Relaxed surfaces of SrMn2As2 (I4/mmm)

Miller indices refer to the conventional cell with roughly a = 4.1 Å, c = 12.7 Å. A slab's termination, or an adsorbate's site, needn't be the most stable one. Unless it was free, the lattice is the bulk crystal's, which may come from another functional.

A (001) slab (8 As, 8 Mn and 4 Sr atoms), relaxed in r2SCAN:
20
Lattice="5.7768 0 0 0 5.7768 0 0 0 28.4835" pbc="T T F"
Sr 0 0 8.333
As 2.888 0 9.449
As 0 2.888 9.449
Mn 1.469 1.469 10.973
Mn 4.308 1.469 10.973
Mn 1.469 4.308 10.973
Mn 4.308 4.308 10.973
As 0 0 12.44
As 2.888 2.888 12.519
Sr 2.888 0 14.242
Sr 0 2.888 14.242
As 0 0 15.965
As 2.888 2.888 16.044
Mn 1.42 1.42 17.51
Mn 4.357 1.42 17.51
Mn 1.42 4.357 17.51
Mn 4.357 4.357 17.51
As 2.888 0 19.035
As 0 2.888 19.035
Sr 2.888 2.888 20.151

A (001) slab (4 As, 4 Mn and 2 Sr atoms, net moment 0.2 μB), relaxed in r2SCAN with the first 5 atoms held:
10
Lattice="4.0848 0 0 0 4.0848 0 0 0 26.7185" pbc="T T F"
As 2.042 2.042 10.712
Sr 0 0 12.477
As 2.042 2.042 14.242
Mn 2.042 0 15.748
Mn 0 2.042 15.748
As 0 0 7.877
Mn 2.042 0 9.225
Mn 0 2.042 9.228
As 0 0 17.333
Sr 2.042 2.042 18.598

A (103) slab (8 As, 8 Mn and 4 Sr atoms), relaxed in r2SCAN:
20
Lattice="4.0848 0 0 -2.0424 8.9631 0 0 0 25.8346" pbc="T T F"
Mn 2.042 2.264 7.805
As 0 8.708 8.12
As 0 3.485 8.52
Sr 2.042 6.209 8.65
Mn 0 0.93 9.095
Mn 0 8.563 10.656
As 0 6.046 11.164
Sr 2.042 3.331 11.397
As 0 0.706 11.675
Mn 2.042 7.191 12.174
Mn 0 5.736 13.661
As 0 3.258 14.16
Sr 2.042 0.633 14.438
As 2.042 6.881 14.67
Mn 2.042 4.365 15.179
Mn 0 3.035 16.74
Sr 0 6.718 17.185
As 0 0.48 17.314
As 2.042 4.22 17.715
Mn 2.042 1.701 18.03

A (105) slab (20 As, 20 Mn and 10 Sr atoms), relaxed in r2SCAN:
50
Lattice="8.1697 0 0 -2.0424 12.1277 0 0 0 26.4169" pbc="T T F"
Sr -0.001 0.553 8.013
As 2.023 2.821 8.084
As 6.146 2.823 8.084
Mn 2.037 5.272 8.434
Mn 6.131 5.274 8.44
Mn 4.084 3.588 9.303
Mn 0 3.67 9.374
As 4.082 6.226 9.446
As 0.002 6.263 9.434
As -0.041 11.261 10.109
As 4.124 11.259 10.11
Sr 6.118 8.629 10.238
Sr 2.049 8.671 10.171
Mn 2.049 1.78 10.385
Mn 6.119 1.778 10.383
Mn 2.042 12.12 11.33
Mn -0.002 0.016 11.438
As -0.001 2.543 11.706
As 4.085 2.529 11.678
Sr 2.054 5.228 12.135
Sr 6.115 5.201 12.152
Mn -0.012 10.443 12.54
Mn 4.096 10.432 12.546
As 0.004 7.899 12.61
As 4.082 7.891 12.665
As 2.045 11.294 13.753
As 6.123 11.287 13.807
Mn 6.139 8.743 13.878
Mn 2.032 8.754 13.872
Sr 6.116 1.83 14.283
Sr 2.054 1.857 14.266
As 0.001 4.515 14.712
As 4.085 4.529 14.74
Mn 0.002 7.042 14.979
Mn 4.085 7.066 15.088
Mn 2.051 5.28 16.034
Mn 6.121 5.278 16.033
Sr 4.079 10.515 16.246
Sr 0.009 10.557 16.18
As 2.003 7.927 16.307
As 6.168 7.924 16.309
As -0.002 0.795 16.982
As 4.088 0.832 16.972
Mn 0 3.388 17.043
Mn 4.086 3.47 17.115
Mn 2.038 1.784 17.978
Mn 6.133 1.786 17.983
As 2.023 4.235 18.334
As 6.147 4.237 18.334
Sr 0.001 6.505 18.405
